Relaxed structures from a DFT study of an adlayer of NH2 on Mo/Si-terminated tetragonal MoSi2(110)

They can include metastable forms and reference structures, such as a clean host or a free molecule. Learned potentials proposed many of the starting structures, and made any amorphous part.

A slab (H22Mo28N11Si56), relaxed in rev-vdW-DF2 with the first 42 atoms held:
117
Lattice="12.0174 0 0 -6.0044 10.4182 0 0 0 22.5" pbc="T T F"
Si 10.746 0.245 6
Mo 8.155 0.744 6
Si 5.564 1.243 6
Si 3.021 1.733 6
Mo 0.43 2.232 6
Si 9.857 2.732 6
Si 7.314 3.222 6
Mo 4.723 3.721 6
Si 2.132 4.22 6
Si -0.411 4.71 6
Mo -3.002 5.209 6
Si 6.424 5.708 6
Si 3.881 6.198 6
Mo 1.29 6.697 6
Si -1.301 7.197 6
Si -3.844 7.686 6
Mo 5.583 8.186 6
Si 2.992 8.685 6
Si 0.449 9.175 6
Mo -2.142 9.674 6
Si -4.733 10.173 6
Mo 0 0 8.274
Si 9.426 0.499 8.274
Si 6.884 0.989 8.274
Mo 4.293 1.488 8.274
Si 1.702 1.988 8.274
Si -0.841 2.477 8.274
Mo 8.585 2.977 8.274
Si 5.994 3.476 8.274
Si 3.451 3.966 8.274
Mo 0.86 4.465 8.274
Si -1.731 4.964 8.274
Si 7.744 5.454 8.274
Mo 5.153 5.953 8.274
Si 2.562 6.452 8.274
Si 0.019 6.942 8.274
Mo -2.572 7.441 8.274
Si 6.854 7.941 8.274
Si 4.312 8.431 8.274
Mo 1.721 8.93 8.274
Si -0.871 9.429 8.274
Si -3.413 9.919 8.274
Si 10.766 0.251 10.52
Mo 8.147 0.763 10.531
Mo 0.443 2.247 10.528
Si 9.855 2.757 10.528
Mo 4.739 3.715 10.536
Mo 8.999 5.196 10.545
Mo 1.297 6.683 10.533
Si -1.321 7.179 10.539
Si -3.824 7.67 10.529
Mo 5.566 8.19 10.512
Mo -2.131 9.667 10.521
Si -4.75 10.177 10.53
Si 5.554 1.24 10.58
Si 3.026 1.745 10.565
Si 7.302 3.213 10.588
Si 2.161 4.217 10.621
Si -0.413 4.711 10.554
Si 6.417 5.701 10.559
Si 3.884 6.186 10.572
Si 2.976 8.697 10.556
Si 0.464 9.173 10.565
Si 9.476 0.487 12.623
Si -0.011 6.924 12.645
Si 6.913 7.937 12.627
Si -3.481 9.878 12.65
Si -0.862 2.507 12.671
Mo 4.25 1.461 12.783
Mo 8.611 2.971 12.818
Si 5.922 3.472 12.834
Mo 5.146 5.973 12.777
Mo -2.57 7.428 12.775
Si 4.291 8.453 12.839
Mo 1.731 8.952 12.795
Si -0.848 9.397 12.841
Mo 6.01 10.404 12.783
Si 1.697 1.972 12.914
Mo 0.863 4.451 12.881
Si 7.696 5.427 12.907
Si 2.578 6.478 12.923
Si 6.825 1.084 12.965
Si -1.655 4.919 12.966
Si 3.467 3.959 13.09
N 8.35 6.234 14.43
N -1.562 8.75 14.41
N 5.01 9.096 14.41
N 7.234 0.1 14.465
N 1.028 1.182 14.466
N 2.197 7.428 14.492
N 2.396 4.168 14.596
N -0.728 4.792 14.581
N 8.516 2.958 14.899
H 7.632 6.759 14.945
H 8.001 0.447 15.05
H 1.669 0.599 15.017
N 4.204 1.167 14.991
N 5.291 6.243 14.982
H -0.93 8.204 15.005
H 5.448 8.325 14.954
H -1.971 9.537 14.958
H 4.412 9.671 15.013
H 0.385 1.69 15.081
H -3.121 5.675 15.092
H 1.412 7.145 15.084
H 2.988 7.722 15.076
H 0.437 10.238 15.053
H 2.24 3.351 15.192
H -0.864 3.973 15.182
H 2.559 4.987 15.188
H -0.598 5.634 15.15
H 5.06 1.529 15.428
H 3.461 1.707 15.445
H 7.711 2.621 15.432
H 5.916 5.533 15.383
H 9.072 3.545 15.523
H 4.399 6.068 15.458

A slab (H28Mo28N14Si56), relaxed in rev-vdW-DF2 with the first 42 atoms held:
126
Lattice="12.0174 0 0 -6.0044 10.4182 0 0 0 22.5" pbc="T T F"
Si 10.746 0.245 6
Mo 8.155 0.744 6
Si 5.564 1.243 6
Si 3.021 1.733 6
Mo 0.43 2.232 6
Si 9.857 2.732 6
Si 7.314 3.222 6
Mo 4.723 3.721 6
Si 2.132 4.22 6
Si -0.411 4.71 6
Mo -3.002 5.209 6
Si 6.424 5.708 6
Si 3.881 6.198 6
Mo 1.29 6.697 6
Si -1.301 7.197 6
Si -3.844 7.686 6
Mo 5.583 8.186 6
Si 2.992 8.685 6
Si 0.449 9.175 6
Mo -2.142 9.674 6
Si -4.733 10.173 6
Mo 0 0 8.274
Si 9.426 0.499 8.274
Si 6.884 0.989 8.274
Mo 4.293 1.488 8.274
Si 1.702 1.988 8.274
Si -0.841 2.477 8.274
Mo 8.585 2.977 8.274
Si 5.994 3.476 8.274
Si 3.451 3.966 8.274
Mo 0.86 4.465 8.274
Si -1.731 4.964 8.274
Si 7.744 5.454 8.274
Mo 5.153 5.953 8.274
Si 2.562 6.452 8.274
Si 0.019 6.942 8.274
Mo -2.572 7.441 8.274
Si 6.854 7.941 8.274
Si 4.312 8.431 8.274
Mo 1.721 8.93 8.274
Si -0.871 9.429 8.274
Si -3.413 9.919 8.274
Mo 8.15 0.745 10.53
Si 5.574 1.218 10.546
Mo 0.452 2.22 10.506
Si 7.34 3.227 10.522
Mo 4.707 3.74 10.516
Si -0.407 4.698 10.539
Mo -2.99 5.221 10.539
Mo 1.293 6.692 10.486
Si -3.821 7.69 10.534
Mo 5.594 8.179 10.466
Mo -2.132 9.671 10.489
Si -4.712 10.167 10.548
Si 10.801 0.221 10.577
Si 3.014 1.725 10.556
Si 9.876 2.728 10.603
Si 2.125 4.227 10.551
Si 6.408 5.716 10.585
Si 3.887 6.231 10.605
Si 3.027 8.674 10.586
Si 0.436 9.163 10.574
Si -1.27 7.223 10.65
Si 9.527 0.577 12.604
Si 6.015 3.509 12.602
Si 6.823 7.979 12.599
Mo 4.309 1.51 12.727
Mo 0.833 4.492 12.744
Si 2.495 6.479 12.67
Mo 1.783 8.934 12.745
Mo 0.077 0.01 12.808
Mo 8.521 3.023 12.754
Si 3.345 3.844 12.843
Si -1.695 4.916 12.758
Mo -2.548 7.466 12.816
Si -3.303 9.938 12.806
Si 6.852 0.95 12.862
Si 1.683 2.033 12.896
Si 7.658 5.58 12.861
Mo 5.141 5.909 12.956
Si 0.009 6.985 13.05
Si -0.955 2.429 13.257
Si -0.696 9.512 13.294
Si 3.847 8.87 14.045
N 9.417 4.445 14.312
N 1.259 1.164 14.435
N 7.486 1.747 14.413
N 3.991 4.603 14.369
N -3.22 8.963 14.386
N 6.761 5.565 14.495
N -1.065 6.901 14.569
N 4.618 7.322 14.595
H 8.905 5.179 14.805
H -4.134 8.79 14.813
N 5.061 9.907 14.83
H 2.052 0.7 14.886
N 4.241 1.731 14.921
H 6.693 2.146 14.94
H 3.211 5.014 14.903
H 8.079 1.205 15.047
H -1.982 3.966 14.972
H 4.552 3.992 14.974
N 0.809 4.492 14.998
H 6.727 4.679 15.012
H -1.041 5.985 15.028
H 10.895 0.467 15.134
H 0.593 1.535 15.126
N -1.067 2.319 15.125
H 6.996 6.331 15.14
N 2.332 8.877 15.057
H -2.475 9.161 15.08
N -0.613 9.569 15.147
H 3.963 6.81 15.199
H 5.447 7.492 15.176
H 3.562 2.418 15.259
H -1.117 7.648 15.267
H 1.473 3.83 15.418
H 1.018 5.399 15.428
H 5.579 0.11 15.456
H 4.019 0.885 15.454
H 10.006 2.297 15.515
H -0.526 3.107 15.542
H 2.032 8.019 15.525
H 0.165 9.003 15.485
H 5.678 9.475 15.521
H 2.084 9.684 15.633

A slab (H28Mo28N14Si56), relaxed in rev-vdW-DF2 with the first 42 atoms held:
126
Lattice="12.0174 0 0 -6.0044 10.4182 0 0 0 22.5" pbc="T T F"
Si 10.746 0.245 6
Mo 8.155 0.744 6
Si 5.564 1.243 6
Si 3.021 1.733 6
Mo 0.43 2.232 6
Si 9.857 2.732 6
Si 7.314 3.222 6
Mo 4.723 3.721 6
Si 2.132 4.22 6
Si -0.411 4.71 6
Mo -3.002 5.209 6
Si 6.424 5.708 6
Si 3.881 6.198 6
Mo 1.29 6.697 6
Si -1.301 7.197 6
Si -3.844 7.686 6
Mo 5.583 8.186 6
Si 2.992 8.685 6
Si 0.449 9.175 6
Mo -2.142 9.674 6
Si -4.733 10.173 6
Mo 0 0 8.274
Si 9.426 0.499 8.274
Si 6.884 0.989 8.274
Mo 4.293 1.488 8.274
Si 1.702 1.988 8.274
Si -0.841 2.477 8.274
Mo 8.585 2.977 8.274
Si 5.994 3.476 8.274
Si 3.451 3.966 8.274
Mo 0.86 4.465 8.274
Si -1.731 4.964 8.274
Si 7.744 5.454 8.274
Mo 5.153 5.953 8.274
Si 2.562 6.452 8.274
Si 0.019 6.942 8.274
Mo -2.572 7.441 8.274
Si 6.854 7.941 8.274
Si 4.312 8.431 8.274
Mo 1.721 8.93 8.274
Si -0.871 9.429 8.274
Si -3.413 9.919 8.274
Si 5.574 1.246 10.521
Si 3.015 1.739 10.547
Mo 0.459 2.208 10.483
Si 7.36 3.254 10.53
Mo 4.694 3.714 10.487
Mo -2.981 5.213 10.489
Si 3.873 6.192 10.53
Mo 1.298 6.717 10.542
Si -3.811 7.657 10.499
Mo 5.564 8.193 10.474
Mo -2.145 9.672 10.52
Si -4.708 10.161 10.526
Si 10.754 0.261 10.573
Mo 8.173 0.734 10.602
Si 9.893 2.737 10.646
Si 2.117 4.221 10.559
Si -0.42 4.677 10.56
Si 6.43 5.702 10.582
Si -1.299 7.199 10.609
Si 2.973 8.693 10.552
Si 0.452 9.172 10.649
Si 6.931 7.879 12.519
Si 6.07 3.625 12.571
Mo 4.339 1.541 12.717
Si 1.681 1.989 12.74
Mo 0.811 4.436 12.749
Mo 5.059 5.976 12.718
Mo -5.947 10.324 12.704
Si 6.844 1.081 12.808
Mo 8.528 3.041 12.783
Si -1.771 4.878 12.818
Si 2.537 6.392 12.792
Mo -2.572 7.457 12.81
Si 4.334 8.436 12.759
Si 9.635 0.679 12.919
Si 3.366 3.9 12.897
Si -0.13 6.902 12.927
Si -0.834 9.471 12.933
Si -3.384 10.061 12.881
Mo 1.656 8.904 12.98
Si -0.612 2.342 13.414
Si 7.513 5.648 13.415
N 4.895 7.567 14.328
N 7.377 1.939 14.42
N 9.563 4.244 14.396
N 4.148 4.619 14.401
N 2.066 7.211 14.391
N -3.211 9.014 14.361
N 2.948 10.112 14.376
N -1.17 6.929 14.508
N 0.131 9.408 14.567
H 6.516 2.328 14.839
H 5.707 8.02 14.78
H -4.147 8.973 14.834
H 3.674 9.553 14.837
N 4.363 1.711 14.917
H 1.465 6.461 14.881
N 6.291 9.891 14.937
H -1.886 3.576 14.97
H 4.675 3.929 14.955
H 8.887 4.74 15.012
N 0.961 4.802 14.965
H 3.497 5.126 15.015
H -1.306 6.031 14.977
H 4.346 7.077 15.034
H -2.497 9.295 15.043
H 0.25 10.316 15.029
H 8.346 0.088 15.097
H 2.76 7.562 15.054
H 8.038 1.721 15.168
N -0.793 2.307 15.228
N 7.375 5.685 15.229
H -1.209 7.67 15.207
H 0.221 8.65 15.247
H 3.548 2.185 15.323
H 0.814 0.245 15.35
H 4.418 0.824 15.429
H 1.603 4.129 15.399
H 0.071 4.662 15.451
H 5.413 9.9 15.47
H 10.999 1.379 15.587
H 6.479 5.388 15.62
H 7.64 6.58 15.645
H 0.039 2.644 15.717

A slab (H28Mo28N14Si56), relaxed in rev-vdW-DF2 with the first 42 atoms held:
126
Lattice="12.0174 0 0 -6.0044 10.4182 0 0 0 22.5" pbc="T T F"
Si 10.746 0.245 6
Mo 8.155 0.744 6
Si 5.564 1.243 6
Si 3.021 1.733 6
Mo 0.43 2.232 6
Si 9.857 2.732 6
Si 7.314 3.222 6
Mo 4.723 3.721 6
Si 2.132 4.22 6
Si -0.411 4.71 6
Mo -3.002 5.209 6
Si 6.424 5.708 6
Si 3.881 6.198 6
Mo 1.29 6.697 6
Si -1.301 7.197 6
Si -3.844 7.686 6
Mo 5.583 8.186 6
Si 2.992 8.685 6
Si 0.449 9.175 6
Mo -2.142 9.674 6
Si -4.733 10.173 6
Mo 0 0 8.274
Si 9.426 0.499 8.274
Si 6.884 0.989 8.274
Mo 4.293 1.488 8.274
Si 1.702 1.988 8.274
Si -0.841 2.477 8.274
Mo 8.585 2.977 8.274
Si 5.994 3.476 8.274
Si 3.451 3.966 8.274
Mo 0.86 4.465 8.274
Si -1.731 4.964 8.274
Si 7.744 5.454 8.274
Mo 5.153 5.953 8.274
Si 2.562 6.452 8.274
Si 0.019 6.942 8.274
Mo -2.572 7.441 8.274
Si 6.854 7.941 8.274
Si 4.312 8.431 8.274
Mo 1.721 8.93 8.274
Si -0.871 9.429 8.274
Si -3.413 9.919 8.274
Si 10.784 0.276 10.525
Mo 8.136 0.719 10.516
Mo 0.451 2.23 10.476
Si 7.368 3.211 10.486
Mo 4.725 3.709 10.491
Si -0.377 4.674 10.538
Mo 8.997 5.225 10.489
Mo 1.298 6.694 10.54
Si -1.293 7.195 10.536
Si 3.015 8.668 10.53
Si 5.535 1.237 10.593
Si 3.03 1.747 10.587
Si 6.414 5.713 10.564
Si 3.909 6.179 10.562
Si -3.843 7.686 10.553
Mo 5.604 8.191 10.552
Si 0.431 9.173 10.567
Mo -2.151 9.694 10.558
Si -4.729 10.195 10.574
Si 9.899 2.731 10.653
Si 2.143 4.206 10.697
Si 6.062 3.451 12.515
Si 9.479 0.457 12.563
Si -1.695 4.869 12.561
Si 1.615 2.026 12.657
Si 2.592 6.36 12.688
Mo -2.526 7.41 12.707
Mo -0.005 0.017 12.806
Si 6.893 0.892 12.824
Mo 8.567 2.994 12.794
Si 7.759 5.504 12.846
Mo 5.17 5.946 12.806
Si 0.024 7.006 12.808
Mo 1.755 8.899 12.822
Si -3.47 9.799 12.844
Mo 4.345 1.548 12.927
Si 6.94 7.972 12.894
Si 4.247 8.442 12.857
Mo 0.812 4.473 12.979
Si -0.764 9.391 13
Si 3.619 3.953 13.451
Si 10.642 1.975 13.999
N 3.132 0.217 14.33
N 7.558 1.688 14.305
N 8.188 4.623 14.401
N 0.2 6.125 14.4
N 6.155 7.283 14.396
N 3.351 8.617 14.458
N -0.302 3.334 14.572
N 4.846 4.735 14.649
N 0.268 9.214 14.577
N 2.257 4.117 14.661
H 2.384 0.706 14.831
H 8.256 1.22 14.91
H 6.778 2.124 14.852
H 8.923 5.1 14.944
H -0.729 6.127 14.882
H 5.475 4.023 15.047
H 7.448 4.284 15.023
H 0.938 6.441 15.036
H 6.715 6.655 14.982
N -2.423 7.164 14.97
H 3.244 7.786 15.045
H 5.655 7.963 14.987
H 3.571 9.444 15.028
N -5.772 10.033 15.035
H -2.318 10.087 14.998
N 5.022 1.999 15.092
H -0.883 4.017 15.078
H 0.52 10.032 15.14
H 2.142 3.248 15.196
H 0.152 8.4 15.187
H -4.984 9.406 15.238
H 0.348 2.962 15.278
H 2.32 4.89 15.334
H 4.47 5.3 15.415
H -3.355 7.234 15.394
H -1.918 7.946 15.404
H 0.482 0.474 15.538
H 5.139 1.074 15.527
N 10.069 1.284 15.564
H 4.224 2.392 15.605
H 10.667 0.533 15.933
H 9.798 1.93 16.309

A slab (H28Mo28N14Si56), relaxed in rev-vdW-DF2 with the first 42 atoms held:
126
Lattice="12.0174 0 0 -6.0044 10.4182 0 0 0 22.5" pbc="T T F"
Si 10.746 0.245 6
Mo 8.155 0.744 6
Si 5.564 1.243 6
Si 3.021 1.733 6
Mo 0.43 2.232 6
Si 9.857 2.732 6
Si 7.314 3.222 6
Mo 4.723 3.721 6
Si 2.132 4.22 6
Si -0.411 4.71 6
Mo -3.002 5.209 6
Si 6.424 5.708 6
Si 3.881 6.198 6
Mo 1.29 6.697 6
Si -1.301 7.197 6
Si -3.844 7.686 6
Mo 5.583 8.186 6
Si 2.992 8.685 6
Si 0.449 9.175 6
Mo -2.142 9.674 6
Si -4.733 10.173 6
Mo 0 0 8.274
Si 9.426 0.499 8.274
Si 6.884 0.989 8.274
Mo 4.293 1.488 8.274
Si 1.702 1.988 8.274
Si -0.841 2.477 8.274
Mo 8.585 2.977 8.274
Si 5.994 3.476 8.274
Si 3.451 3.966 8.274
Mo 0.86 4.465 8.274
Si -1.731 4.964 8.274
Si 7.744 5.454 8.274
Mo 5.153 5.953 8.274
Si 2.562 6.452 8.274
Si 0.019 6.942 8.274
Mo -2.572 7.441 8.274
Si 6.854 7.941 8.274
Si 4.312 8.431 8.274
Mo 1.721 8.93 8.274
Si -0.871 9.429 8.274
Si -3.413 9.919 8.274
Mo 8.153 0.745 10.505
Si 3.034 1.73 10.537
Si 7.334 3.216 10.517
Mo 4.702 3.744 10.521
Mo -3.002 5.215 10.545
Mo 1.271 6.714 10.521
Mo 5.603 8.177 10.477
Mo -2.139 9.666 10.501
Si -4.721 10.157 10.535
Si 10.791 0.21 10.569
Si 5.578 1.22 10.552
Mo 0.439 2.213 10.576
Si 9.864 2.734 10.552
Si 2.113 4.234 10.568
Si -0.4 4.723 10.577
Si 6.41 5.709 10.585
Si 3.91 6.216 10.552
Si -1.32 7.214 10.626
Si -3.832 7.689 10.564
Si 3.036 8.68 10.56
Si 0.436 9.184 10.556
Si 9.491 0.561 12.594
Si 6.025 3.488 12.597
Si 2.631 6.483 12.587
Mo 4.329 1.508 12.711
Mo 8.55 2.966 12.744
Si 6.771 7.964 12.65
Mo 1.829 8.959 12.705
Si -3.313 9.987 12.719
Mo 0.055 0.012 12.845
Mo 0.805 4.523 12.77
Si -1.807 4.95 12.843
Si 6.854 0.921 12.865
Si 1.797 1.966 12.85
Si -0.86 2.463 12.906
Si 3.327 3.879 12.904
Si 7.653 5.553 12.863
Si 0.037 7.165 12.852
Mo -2.57 7.427 12.909
Mo 5.153 5.891 12.968
Si -0.673 9.474 13.353
Si 3.893 8.897 13.994
N 0.377 6.142 14.325
N -3.238 9.086 14.289
N 1.289 1.114 14.429
N 7.447 1.742 14.405
N 9.368 4.158 14.391
N 4.043 4.575 14.43
N -0.085 3.325 14.461
N 6.792 5.535 14.506
N 4.697 7.381 14.601
H -4.143 8.857 14.712
H 2.083 0.628 14.853
H 6.64 2.155 14.905
H 8.738 4.73 14.946
H -0.559 6.156 14.867
H 1.152 6.399 14.94
N 4.941 10.085 14.865
N 4.357 1.794 14.96
H 9.857 3.524 15.022
H 4.552 3.867 14.989
H -0.568 4.073 14.957
H 6.655 4.664 15.028
H 3.332 5.038 15.011
N 2.353 8.865 14.988
H -2.5 9.316 14.982
H 10.512 0.555 15.143
H 8.063 1.26 15.065
H 0.665 2.982 15.055
N -2.113 6.785 15.071
H 5.572 7.613 15.087
H 0.624 1.373 15.157
H 7.005 6.305 15.151
N -0.62 9.445 15.185
H 3.495 2.248 15.282
H 4.094 6.921 15.299
H 4.356 0.901 15.464
H -2.918 6.356 15.536
H 2.038 8.024 15.474
H -0.181 8.594 15.546
H 2.039 9.68 15.518
H -1.982 7.658 15.592
H 5.513 9.74 15.643
H -0.112 10.241 15.579

A slab (H32Mo28N16Si56), relaxed in rev-vdW-DF2 with the first 42 atoms held:
132
Lattice="12.0174 0 0 -6.0044 10.4182 0 0 0 22.5" pbc="T T F"
Si 10.746 0.245 6
Mo 8.155 0.744 6
Si 5.564 1.243 6
Si 3.021 1.733 6
Mo 0.43 2.232 6
Si 9.857 2.732 6
Si 7.314 3.222 6
Mo 4.723 3.721 6
Si 2.132 4.22 6
Si -0.411 4.71 6
Mo -3.002 5.209 6
Si 6.424 5.708 6
Si 3.881 6.198 6
Mo 1.29 6.697 6
Si -1.301 7.197 6
Si -3.844 7.686 6
Mo 5.583 8.186 6
Si 2.992 8.685 6
Si 0.449 9.175 6
Mo -2.142 9.674 6
Si -4.733 10.173 6
Mo 0 0 8.274
Si 9.426 0.499 8.274
Si 6.884 0.989 8.274
Mo 4.293 1.488 8.274
Si 1.702 1.988 8.274
Si -0.841 2.477 8.274
Mo 8.585 2.977 8.274
Si 5.994 3.476 8.274
Si 3.451 3.966 8.274
Mo 0.86 4.465 8.274
Si -1.731 4.964 8.274
Si 7.744 5.454 8.274
Mo 5.153 5.953 8.274
Si 2.562 6.452 8.274
Si 0.019 6.942 8.274
Mo -2.572 7.441 8.274
Si 6.854 7.941 8.274
Si 4.312 8.431 8.274
Mo 1.721 8.93 8.274
Si -0.871 9.429 8.274
Si -3.413 9.919 8.274
Mo 5.572 8.187 10.438
Si 10.765 0.258 10.543
Si 5.565 1.245 10.503
Mo 0.427 2.213 10.47
Si 7.364 3.277 10.518
Mo 4.688 3.733 10.496
Mo -2.976 5.22 10.493
Si 3.871 6.174 10.537
Mo 1.301 6.713 10.538
Si -3.805 7.658 10.546
Si 2.971 8.691 10.518
Mo -2.147 9.659 10.536
Mo 8.175 0.743 10.584
Si 2.983 1.743 10.596
Si 9.889 2.748 10.626
Si 2.104 4.193 10.585
Si -0.419 4.671 10.55
Si -1.305 7.194 10.618
Si 0.454 9.172 10.617
Si -4.707 10.186 10.553
Si 6.46 5.701 10.663
Si 6.005 3.471 12.527
Si 6.85 7.843 12.539
Si 4.32 8.425 12.554
Mo 4.393 1.512 12.7
Mo 6.046 10.258 12.731
Si 9.619 0.655 12.842
Si 6.882 1.024 12.762
Mo 8.503 3.038 12.786
Mo 0.804 4.442 12.757
Si -1.77 4.901 12.802
Mo 5.089 6.012 12.825
Si 2.511 6.361 12.813
Si 3.331 3.815 12.913
Si -0.076 6.936 12.863
Mo -2.545 7.493 12.94
Mo 1.696 8.914 12.932
Si -0.802 9.454 12.902
Si -3.385 10.115 12.856
Si -0.666 2.343 13.239
Si 1.784 1.951 13.412
Si 7.14 5.064 13.942
N 7.439 1.849 14.345
N 3.017 10.078 14.315
N -2.424 4.214 14.37
N 4.063 4.63 14.353
N 2.24 7.296 14.362
N -3.127 9.128 14.372
N 8.194 6.487 14.465
N -1.006 6.957 14.49
N 0.191 9.437 14.532
H 3.763 9.496 14.708
H 6.482 2.019 14.784
N 4.982 7.145 14.835
H 3.177 7.428 14.837
H -4.067 9.101 14.85
N 4.795 1.588 14.925
H -1.795 3.518 14.883
N 0.7 4.736 14.939
H 3.453 5.224 14.922
H -0.77 6.037 14.923
H 7.529 7.163 14.863
N 6.253 9.895 14.885
H 4.809 4.236 14.954
H 1.524 6.915 14.994
H 5.672 7.89 14.986
H -2.408 9.445 15.031
H 0.235 10.367 14.963
H 8.082 1.527 15.067
N -0.945 2.223 15.076
H 9.06 4.664 15.112
H 2.397 10.37 15.074
N 1.86 1.91 15.22
H -3.137 6.318 15.213
H -0.99 7.68 15.21
H 10.488 1.409 15.287
H 0.287 8.724 15.257
H 0.68 0.282 15.35
H 4.321 2.378 15.368
H 4.483 0.765 15.454
H -0.039 2.047 15.534
H 0.17 4.042 15.47
H 1.556 4.915 15.473
H 5.452 9.641 15.47
H 2.664 1.387 15.568
H 1.92 2.862 15.595
N 6.73 4.46 15.589
H 5.137 6.464 15.589
H 7.071 3.55 15.89
H 6.752 5.114 16.371

A slab (H32Mo28N16Si56), relaxed in rev-vdW-DF2 with the first 42 atoms held:
132
Lattice="12.0174 0 0 -6.0044 10.4182 0 0 0 22.5" pbc="T T F"
Si 10.746 0.245 6
Mo 8.155 0.744 6
Si 5.564 1.243 6
Si 3.021 1.733 6
Mo 0.43 2.232 6
Si 9.857 2.732 6
Si 7.314 3.222 6
Mo 4.723 3.721 6
Si 2.132 4.22 6
Si -0.411 4.71 6
Mo -3.002 5.209 6
Si 6.424 5.708 6
Si 3.881 6.198 6
Mo 1.29 6.697 6
Si -1.301 7.197 6
Si -3.844 7.686 6
Mo 5.583 8.186 6
Si 2.992 8.685 6
Si 0.449 9.175 6
Mo -2.142 9.674 6
Si -4.733 10.173 6
Mo 0 0 8.274
Si 9.426 0.499 8.274
Si 6.884 0.989 8.274
Mo 4.293 1.488 8.274
Si 1.702 1.988 8.274
Si -0.841 2.477 8.274
Mo 8.585 2.977 8.274
Si 5.994 3.476 8.274
Si 3.451 3.966 8.274
Mo 0.86 4.465 8.274
Si -1.731 4.964 8.274
Si 7.744 5.454 8.274
Mo 5.153 5.953 8.274
Si 2.562 6.452 8.274
Si 0.019 6.942 8.274
Mo -2.572 7.441 8.274
Si 6.854 7.941 8.274
Si 4.312 8.431 8.274
Mo 1.721 8.93 8.274
Si -0.871 9.429 8.274
Si -3.413 9.919 8.274
Si 5.566 1.244 10.506
Mo 0.428 2.216 10.456
Si 7.357 3.272 10.522
Mo 4.688 3.721 10.48
Si -0.415 4.669 10.545
Mo -2.976 5.216 10.48
Si 3.881 6.182 10.523
Mo 1.304 6.716 10.527
Si -3.792 7.653 10.517
Mo 5.556 8.195 10.466
Si 2.982 8.692 10.548
Mo -2.145 9.654 10.535
Si 10.76 0.261 10.568
Mo 8.171 0.74 10.594
Si 2.978 1.741 10.601
Si 9.891 2.742 10.625
Si 2.112 4.189 10.583
Si 6.455 5.695 10.632
Si -1.299 7.18 10.614
Si 0.46 9.171 10.616
Si -4.712 10.192 10.551
Si 5.977 3.472 12.533
Si 6.91 7.854 12.483
Mo 4.39 1.503 12.706
Mo 0.821 4.456 12.737
Mo 6.067 10.316 12.719
Si 6.87 1.054 12.799
Mo 8.505 3.057 12.77
Si -1.752 4.875 12.779
Mo 5.102 5.971 12.769
Si 2.547 6.402 12.778
Si 4.343 8.44 12.76
Si 9.637 0.673 12.885
Si 3.346 3.821 12.906
Si -0.089 6.879 12.879
Mo -2.552 7.475 12.924
Mo 1.67 8.893 12.931
Si -0.817 9.394 12.852
Si -3.406 10.12 12.861
Si -0.615 2.357 13.267
Si 1.805 1.956 13.461
Si 7.133 5.073 13.915
N 4.869 7.563 14.341
N 2.954 10.082 14.34
N 7.515 1.891 14.353
N -2.436 4.231 14.383
N 4.042 4.68 14.363
N 2.047 7.232 14.375
N -3.092 9.12 14.351
N 8.173 6.507 14.485
N -1.06 6.978 14.487
N 0.135 9.476 14.46
H 6.749 2.363 14.837
H 7.487 7.187 14.837
H 5.64 8.09 14.796
H 3.696 9.551 14.805
H 5.857 0.019 14.869
N 4.758 1.299 14.922
H -1.966 3.426 14.878
H 3.337 5.167 14.931
H -1.146 6.071 14.949
H 1.445 6.49 14.866
H -3.985 9.024 14.873
H 8.2 1.59 15.047
H 4.718 4.194 14.968
N 0.925 4.829 14.959
H 4.283 7.114 15.045
H 2.717 7.613 15.045
H -2.361 9.453 14.989
N 6.258 9.821 14.951
H 2.276 10.385 15.044
N -0.948 2.249 15.102
H 9.076 4.744 15.1
H -0.988 7.71 15.194
H 0.257 8.78 15.199
N 2.006 1.851 15.254
H -3.209 6.373 15.285
H 0.899 0.068 15.385
H 3.917 0.931 15.377
H 11.171 1.28 15.412
H 4.945 2.184 15.408
H 1.509 4.101 15.385
H 0.018 4.726 15.427
H 5.416 9.864 15.541
H 2.827 2.335 15.616
N 6.67 4.412 15.557
H -0.347 2.842 15.678
H 1.202 2.086 15.829
H 7.382 3.905 16.091
H 6.27 5.117 16.184
